Relaxed structures from a DFT study of interstitial Fe at the perfect screw dislocation in Si (Fd-3m)

They can include metastable forms and reference structures, such as a clean host or a free molecule. Learned potentials proposed many of the starting structures, and made any amorphous part.

The defect in the dipole's cell (FeSi576, charge -2, net moment 2.3 μB), relaxed in r2SCAN:
577
Lattice="20.3435 -18.8596 1.9249 19.8426 18.8596 -1.9245 0 0 15.3992" pbc="T T T"
Si 28.888 9.82 -0.948
Si 13.283 8.967 -0.691
Si 26.654 9.075 -0.728
Si 13.278 6.611 -0.626
Si 15.505 9.769 -0.553
Si 24.413 13.009 -0.575
Si 17.761 5.875 -0.462
Si 24.434 5.928 -0.528
Si 19.979 6.683 -0.451
Si 19.972 9.04 -0.495
Si 22.194 9.845 -0.535
Si 15.507 12.126 -0.522
Si 22.19 12.203 -0.486
Si 17.723 12.936 -0.45
Si 17.788 3.522 -0.32
Si 17.705 15.292 -0.322
Si 19.917 16.104 -0.296
Si 15.734 0.364 -0.025
Si 39.057 0.382 0.003
Si 19.85 18.455 -0.049
Si 13.569 -0.452 0.052
Si 5.594 0.444 0.081
Si 28.798 0.529 0.283
Si 24.646 -3.505 0.396
Si 13.506 -2.811 0.365
Si 5.483 2.788 0.361
Si 34.482 3.465 0.378
Si 26.867 -2.695 0.54
Si 11.319 -3.697 0.649
Si 32.254 2.668 0.566
Si 7.715 3.51 0.612
Si 11.306 -6.017 0.723
Si 7.707 5.885 0.705
Si 29.145 -6.668 0.837
Si 30.008 6.684 0.868
Si 30.016 9.04 0.933
Si 9.053 -6.681 1.049
Si 9.923 6.654 1.05
Si 9.924 9.018 0.969
Si 31.36 -5.897 1.181
Si 27.759 6.005 1.18
Si 12.16 9.764 1.189
Si 25.544 9.85 1.244
Si 31.355 -3.52 1.273
Si 12.201 2.681 1.348
Si 27.737 3.685 1.259
Si 14.407 5.846 1.345
Si 25.545 12.215 1.303
Si 6.765 -2.662 1.378
Si 16.63 6.644 1.438
Si 23.32 6.708 1.407
Si 16.626 8.999 1.387
Si 23.317 9.065 1.374
Si 18.846 9.807 1.429
Si 14.381 12.917 1.385
Si 4.547 -3.487 1.499
Si 33.585 -2.791 1.518
Si 25.555 2.797 1.535
Si 14.422 3.488 1.492
Si 21.101 5.903 1.481
Si 18.84 12.163 1.469
Si 21.058 12.968 1.462
Si 10.284 -0.548 1.606
Si 18.911 2.735 1.637
Si 21.122 3.547 1.616
Si 21.033 15.321 1.601
Si 33.48 -0.44 1.788
Si 25.503 0.437 1.84
Si 23.338 -0.383 1.917
Si 2.197 0.417 1.905
Si 12.403 0.357 1.886
Si 18.988 0.385 1.905
Si 35.701 0.364 1.898
Si 16.782 -0.432 1.957
Si 6.674 -0.338 2.028
Si 19.168 -16.129 2.197
Si 21.374 -15.305 2.207
Si 21.28 -3.541 2.212
Si 16.833 -2.784 2.191
Si 35.637 2.704 2.248
Si 21.344 -12.951 2.337
Si 19.087 -6.703 2.343
Si 14.621 -3.588 2.296
Si 23.49 -2.725 2.257
Si 4.361 3.576 2.289
Si 16.867 -12.226 2.379
Si 23.562 -12.147 2.411
Si 16.869 -9.866 2.429
Si 23.564 -9.79 2.443
Si 19.092 -9.06 2.385
Si 14.632 -5.943 2.426
Si 21.306 -5.895 2.353
Si 14.639 -13.031 2.465
Si 25.791 -6.628 2.515
Si 10.155 -2.77 2.518
Si 12.41 -9.085 2.629
Si 25.785 -8.984 2.579
Si 12.416 -6.737 2.636
Si 28.042 -3.494 2.583
Si 31.122 3.519 2.601
Si 28.028 -5.862 2.703
Si 8.814 2.867 2.658
Si 31.138 5.874 2.729
Si 28.805 0.565 2.808
Si 8.708 0.561 2.933
Si 28.889 9.836 2.911
Si 7.933 -5.863 3.039
Si 11.057 5.851 3.043
Si 32.508 -6.744 3.103
Si 28.888 2.872 3.105
Si 26.66 9.075 3.15
Si 7.945 -3.495 3.158
Si 30.252 -2.768 3.222
Si 11.062 3.485 3.185
Si 13.282 6.637 3.229
Si 26.658 6.718 3.164
Si 13.276 9 3.163
Si 24.434 5.933 3.331
Si 15.504 9.781 3.294
Si 22.191 9.838 3.313
Si 15.499 12.137 3.321
Si 24.41 12.999 3.265
Si 34.713 -3.585 3.435
Si 17.755 5.867 3.386
Si 19.974 6.676 3.396
Si 19.97 9.033 3.352
Si 22.188 12.195 3.36
Si 17.718 12.941 3.4
Si 36.927 -2.782 3.541
Si 3.398 -2.717 3.48
Si 15.56 2.698 3.474
Si 17.777 3.511 3.525
Si 24.447 3.579 3.46
Si 17.696 15.297 3.529
Si 22.238 2.767 3.564
Si 19.908 16.108 3.557
Si 26.77 -0.337 3.712
Si 3.242 -0.377 3.82
Si 36.877 -0.428 3.771
Si 15.607 0.356 3.832
Si 22.292 0.416 3.831
Si 32.502 0.363 3.84
Si 39.083 0.386 3.829
Si 19.834 18.458 3.823
Si 13.381 -0.459 3.932
Si 20.102 -0.403 3.859
Si 5.408 0.439 3.899
Si 22.496 -16.093 4.106
Si 18.016 -15.345 4.137
Si 17.954 -3.57 4.13
Si 20.165 -2.754 4.108
Si 30.384 -0.545 4.13
Si 24.638 -3.488 4.243
Si 13.492 -2.803 4.214
Si 5.472 2.797 4.213
Si 34.512 3.489 4.242
Si 17.999 -12.989 4.281
Si 24.685 -12.93 4.339
Si 20.221 -12.181 4.271
Si 20.218 -9.824 4.312
Si 15.756 -6.726 4.338
Si 22.439 -6.659 4.302
Si 17.974 -5.924 4.262
Si 13.53 -12.237 4.442
Si 15.754 -9.082 4.37
Si 22.441 -9.018 4.353
Si 24.662 -5.85 4.396
Si 26.857 -2.664 4.361
Si 32.29 2.683 4.403
Si 26.908 -12.15 4.509
Si 13.535 -9.884 4.508
Si 26.91 -9.795 4.521
Si 11.259 -3.523 4.465
Si 7.657 3.684 4.498
Si 11.265 -5.898 4.561
Si 7.668 6.004 4.57
Si 29.147 -6.684 4.692
Si 30.011 6.669 4.712
Si 29.139 -9.043 4.766
Si 9.928 9.027 4.821
Si 30.014 9.028 4.781
Si 9.048 -6.662 4.908
Si 9.92 6.668 4.896
Si 31.4 -6.018 5.015
Si 27.798 5.888 5.044
Si 31.416 -3.698 5.088
Si 27.796 3.512 5.144
Si 12.157 9.778 5.066
Si 25.529 9.873 5.092
Si 6.774 -2.696 5.198
Si 12.211 2.65 5.227
Si 14.405 5.834 5.191
Si 16.626 8.999 5.232
Si 23.311 9.067 5.225
Si 25.531 12.227 5.156
Si 14.385 12.909 5.243
Si 4.553 -3.503 5.337
Si 14.429 3.471 5.346
Si 21.094 5.907 5.331
Si 16.629 6.64 5.286
Si 23.311 6.71 5.259
Si 18.848 9.804 5.276
Si 18.844 12.161 5.314
Si 21.064 12.971 5.308
Si 33.603 -2.811 5.369
Si 25.568 2.789 5.388
Si 21.042 15.327 5.444
Si 8.692 0.534 5.454
Si 18.902 2.736 5.484
Si 21.113 3.552 5.464
Si 33.664 -0.453 5.673
Si 6.573 -0.372 5.733
Si 18.968 0.385 5.732
Si 25.688 0.444 5.659
Si 16.778 -0.435 5.76
Si 23.464 -0.374 5.76
Si 2.197 0.416 5.803
Si 35.829 0.364 5.753
Si 12.302 0.325 5.879
Si 19.157 -16.124 6.022
Si 21.37 -15.313 6.047
Si 16.827 -2.785 6.031
Si 14.616 -3.593 6.14
Si 21.291 -3.53 6.066
Si 23.508 -2.716 6.116
Si 35.671 2.704 6.097
Si 4.355 3.576 6.142
Si 21.348 -12.957 6.183
Si 16.877 -12.212 6.231
Si 19.097 -9.051 6.237
Si 19.093 -6.694 6.196
Si 21.314 -5.887 6.205
Si 14.655 -13.014 6.328
Si 23.568 -12.154 6.26
Si 16.875 -9.855 6.281
Si 23.563 -9.798 6.292
Si 14.631 -5.947 6.267
Si 25.791 -9.015 6.423
Si 12.407 -6.728 6.439
Si 25.787 -6.653 6.359
Si 28.01 -3.5 6.404
Si 8.821 2.755 6.365
Si 31.121 3.483 6.448
Si 12.404 -9.085 6.452
Si 28.011 -5.867 6.545
Si 10.163 -2.878 6.51
Si 31.131 5.854 6.571
Si 30.363 -0.574 6.652
Si 10.268 -0.572 6.784
Si 28.887 9.823 6.756
Si 7.917 -5.859 6.899
Si 30.259 -2.882 6.928
Si 11.041 5.845 6.885
Si 32.503 -6.726 7.001
Si 7.914 -3.494 7.037
Si 11.03 3.478 7.007
Si 26.649 6.727 6.967
Si 13.283 8.966 7.007
Si 26.653 9.076 6.973
Si 28.91 2.76 7.085
Si 13.277 6.611 7.073
Si 15.504 9.768 7.143
Si 24.412 13.01 7.126
Si 17.76 5.876 7.237
Si 24.433 5.929 7.173
Si 19.978 6.683 7.249
Si 19.971 9.04 7.205
Si 22.193 9.845 7.165
Si 15.506 12.124 7.171
Si 22.189 12.204 7.214
Si 17.724 12.93 7.248
Si 34.716 -3.598 7.291
Si 3.417 -2.719 7.322
Si 15.577 2.706 7.332
Si 24.442 3.574 7.306
Si 36.924 -2.785 7.4
Si 22.232 2.767 7.405
Si 17.787 3.522 7.379
Si 17.704 15.284 7.375
Si 19.915 16.102 7.402
Si 32.402 0.32 7.548
Si 22.288 0.413 7.636
Si 19.855 18.453 7.647
Si 3.372 -0.375 7.677
Si 20.081 -0.404 7.686
Si 26.666 -0.37 7.706
Si 36.878 -0.435 7.663
Si 15.734 0.364 7.674
Si 39.066 0.385 7.701
Si 13.569 -0.452 7.752
Si 5.596 0.443 7.779
Si 22.486 -16.09 7.96
Si 18.038 -15.338 7.983
Si 17.945 -3.565 7.977
Si 20.156 -2.754 7.954
Si 28.786 0.534 7.986
Si 18.009 -12.985 8.129
Si 20.227 -12.179 8.116
Si 17.967 -5.921 8.111
Si 24.646 -3.505 8.096
Si 13.506 -2.811 8.065
Si 5.483 2.787 8.059
Si 34.528 3.471 8.083
Si 24.686 -12.929 8.197
Si 20.221 -9.824 8.16
Si 15.75 -9.081 8.221
Si 22.442 -9.02 8.202
Si 15.747 -6.724 8.189
Si 22.438 -6.663 8.152
Si 24.661 -5.863 8.243
Si 26.867 -2.695 8.239
Si 32.312 2.642 8.217
Si 13.521 -12.228 8.295
Si 11.319 -3.697 8.35
Si 7.715 3.51 8.311
Si 26.902 -12.131 8.406
Si 13.521 -9.864 8.355
Si 26.908 -9.78 8.397
Si 11.306 -6.016 8.424
Si 7.707 5.885 8.404
Si 29.144 -6.67 8.537
Si 29.143 -9.034 8.617
Si 30.014 6.671 8.561
Si 30.02 9.031 8.631
Si 9.923 6.652 8.749
Si 9.923 9.016 8.669
Si 9.053 -6.679 8.752
Si 31.359 -5.9 8.88
Si 27.761 6.005 8.879
Si 12.159 9.761 8.888
Si 25.544 9.851 8.944
Si 31.356 -3.525 8.973
Si 12.201 2.681 9.048
Si 27.748 3.685 8.954
Si 14.406 5.847 9.044
Si 25.544 12.215 9.003
Si 6.765 -2.662 9.078
Si 16.63 6.645 9.137
Si 23.319 6.709 9.107
Si 16.625 9 9.085
Si 23.316 9.066 9.074
Si 18.846 9.806 9.129
Si 14.383 12.901 9.084
Si 4.546 -3.486 9.199
Si 33.592 -2.811 9.214
Si 25.562 2.796 9.234
Si 14.421 3.489 9.191
Si 21.1 5.904 9.182
Si 18.839 12.162 9.17
Si 21.057 12.968 9.161
Si 10.284 -0.548 9.306
Si 18.91 2.736 9.337
Si 21.121 3.547 9.317
Si 21.031 15.321 9.3
Si 33.489 -0.47 9.485
Si 25.501 0.437 9.542
Si 23.336 -0.382 9.618
Si 2.2 0.417 9.603
Si 12.403 0.357 9.585
Si 18.988 0.386 9.605
Si 35.706 0.358 9.583
Si 16.782 -0.432 9.656
Si 6.674 -0.337 9.728
Si 19.16 -16.122 9.876
Si 21.369 -15.305 9.9
Si 21.28 -3.54 9.912
Si 16.833 -2.784 9.891
Si 21.344 -12.95 10.035
Si 19.089 -6.701 10.043
Si 14.621 -3.589 9.995
Si 23.491 -2.724 9.957
Si 35.663 2.697 9.952
Si 4.359 3.576 9.986
Si 16.877 -12.22 10.078
Si 23.562 -12.147 10.111
Si 16.873 -9.862 10.129
Si 23.564 -9.789 10.143
Si 19.095 -9.057 10.085
Si 14.632 -5.944 10.125
Si 21.307 -5.894 10.053
Si 14.654 -13.026 10.17
Si 25.792 -6.627 10.214
Si 10.155 -2.77 10.218
Si 12.412 -9.088 10.328
Si 25.785 -8.983 10.279
Si 12.416 -6.739 10.335
Si 28.044 -3.491 10.282
Si 31.144 3.486 10.253
Si 28.029 -5.861 10.402
Si 8.813 2.867 10.357
Si 31.148 5.854 10.418
Si 28.804 0.558 10.509
Si 8.708 0.561 10.633
Si 28.891 9.831 10.608
Si 7.933 -5.861 10.74
Si 11.057 5.85 10.743
Si 32.507 -6.748 10.802
Si 28.898 2.863 10.798
Si 26.66 9.074 10.849
Si 7.945 -3.493 10.859
Si 30.256 -2.763 10.921
Si 11.062 3.485 10.885
Si 13.281 6.637 10.929
Si 26.659 6.717 10.863
Si 13.276 8.999 10.864
Si 24.435 5.933 11.03
Si 15.504 9.778 10.995
Si 22.19 9.839 11.013
Si 15.5 12.133 11.024
Si 24.409 12.999 10.965
Si 34.721 -3.606 11.129
Si 17.754 5.868 11.086
Si 19.973 6.677 11.096
Si 19.969 9.033 11.053
Si 22.187 12.196 11.061
Si 17.718 12.942 11.102
Si 36.929 -2.79 11.237
Si 3.397 -2.717 11.18
Si 15.56 2.698 11.174
Si 17.776 3.512 11.225
Si 24.45 3.578 11.158
Si 17.694 15.298 11.231
Si 22.24 2.767 11.263
Si 19.907 16.107 11.258
Si 26.768 -0.339 11.413
Si 3.241 -0.377 11.52
Si 36.875 -0.438 11.453
Si 15.607 0.356 11.531
Si 22.292 0.416 11.532
Si 32.519 0.351 11.509
Si 39.083 0.377 11.524
Si 19.83 18.456 11.525
Si 13.381 -0.459 11.632
Si 20.102 -0.402 11.559
Si 5.407 0.439 11.6
Si 22.493 -16.093 11.8
Si 18.032 -15.346 11.832
Si 17.954 -3.57 11.83
Si 20.165 -2.754 11.808
Si 30.396 -0.536 11.83
Si 24.639 -3.488 11.942
Si 13.492 -2.803 11.914
Si 5.47 2.797 11.912
Si 34.541 3.493 11.921
Si 18.001 -12.99 11.982
Si 24.683 -12.931 12.038
Si 20.222 -12.181 11.971
Si 20.219 -9.823 12.012
Si 15.756 -6.727 12.038
Si 22.439 -6.659 12.002
Si 17.974 -5.925 11.962
Si 13.537 -12.242 12.145
Si 15.756 -9.084 12.071
Si 22.442 -9.018 12.053
Si 24.662 -5.851 12.096
Si 26.857 -2.665 12.061
Si 32.267 2.702 12.096
Si 26.906 -12.152 12.208
Si 13.536 -9.888 12.207
Si 26.908 -9.797 12.22
Si 11.259 -3.524 12.164
Si 7.656 3.684 12.197
Si 11.266 -5.899 12.259
Si 7.667 6.003 12.27
Si 29.143 -6.69 12.391
Si 30.015 6.656 12.407
Si 29.137 -9.047 12.466
Si 9.927 9.026 12.521
Si 30.016 9.02 12.474
Si 9.049 -6.665 12.606
Si 9.92 6.668 12.596
Si 31.395 -6.031 12.715
Si 27.8 5.886 12.742
Si 31.397 -3.714 12.787
Si 27.805 3.511 12.841
Si 12.157 9.778 12.767
Si 25.529 9.872 12.791
Si 6.773 -2.694 12.898
Si 12.21 2.65 12.927
Si 14.405 5.834 12.891
Si 16.626 8.999 12.934
Si 23.311 9.067 12.924
Si 25.531 12.226 12.855
Si 14.387 12.903 12.949
Si 4.552 -3.503 13.037
Si 14.429 3.471 13.045
Si 21.094 5.907 13.03
Si 16.629 6.64 12.987
Si 23.312 6.71 12.957
Si 18.848 9.806 12.977
Si 18.844 12.163 13.016
Si 21.064 12.972 13.009
Si 33.598 -2.885 13.076
Si 25.573 2.788 13.084
Si 21.042 15.328 13.145
Si 8.691 0.534 13.155
Si 18.903 2.736 13.182
Si 21.113 3.552 13.162
Si 33.684 -0.555 13.313
Si 6.572 -0.371 13.434
Si 35.836 0.345 13.425
Si 18.967 0.385 13.431
Si 25.69 0.444 13.361
Si 16.777 -0.435 13.46
Si 23.465 -0.374 13.46
Si 2.193 0.415 13.504
Si 12.302 0.325 13.579
Si 19.168 -16.133 13.714
Si 21.377 -15.315 13.747
Si 16.826 -2.785 13.731
Fe 33.639 1.743 13.665
Si 14.616 -3.594 13.84
Si 21.291 -3.53 13.766
Si 23.508 -2.716 13.815
Si 35.727 2.735 13.785
Si 4.355 3.575 13.843
Si 21.349 -12.958 13.883
Si 16.874 -12.214 13.931
Si 19.098 -9.05 13.937
Si 19.094 -6.694 13.896
Si 21.314 -5.886 13.904
Si 14.653 -13.015 14.039
Si 23.568 -12.154 13.96
Si 16.877 -9.856 13.982
Si 23.563 -9.798 13.992
Si 14.631 -5.948 13.966
Si 12.404 -9.086 14.149
Si 25.791 -9.015 14.123
Si 12.407 -6.729 14.137
Si 25.787 -6.652 14.059
Si 28.011 -3.497 14.104
Si 8.82 2.755 14.065
Si 28.012 -5.865 14.245
Si 10.162 -2.879 14.209
Si 31.093 3.504 14.162
Si 30.386 -0.569 14.34
Si 31.126 5.868 14.284
Si 10.268 -0.572 14.484
Si 7.917 -5.86 14.597
Si 30.259 -2.874 14.628
Si 11.041 5.846 14.585
Si 32.503 -6.727 14.703
Si 7.914 -3.495 14.736
Si 11.029 3.478 14.707
Si 26.649 6.726 14.666
Si 28.899 2.759 14.794
Si 34.722 -3.605 15.011
Si 3.416 -2.719 15.022
Si 15.577 2.706 15.032
Si 24.443 3.573 15.002
Si 36.924 -2.775 15.102
Si 22.233 2.766 15.103
Si 22.288 0.413 15.335
Si 32.395 0.382 15.258
Si 3.37 -0.375 15.378
Si 20.081 -0.404 15.385
Si 26.674 -0.37 15.405
Si 36.86 -0.422 15.365
Si 22.487 -16.092 15.663
Si 18.085 -15.337 15.691
Si 17.945 -3.565 15.677
Si 20.156 -2.754 15.653
Si 18.006 -12.981 15.831
Si 20.228 -12.18 15.817
Si 17.967 -5.921 15.811
Si 24.686 -12.929 15.897
Si 20.221 -9.824 15.86
Si 15.75 -9.081 15.921
Si 22.442 -9.021 15.902
Si 15.747 -6.724 15.889
Si 22.438 -6.664 15.852
Si 24.661 -5.863 15.943
Si 13.514 -12.222 15.996
Si 26.902 -12.13 16.106
Si 13.519 -9.86 16.055
Si 26.908 -9.779 16.097
Si 29.144 -9.033 16.317
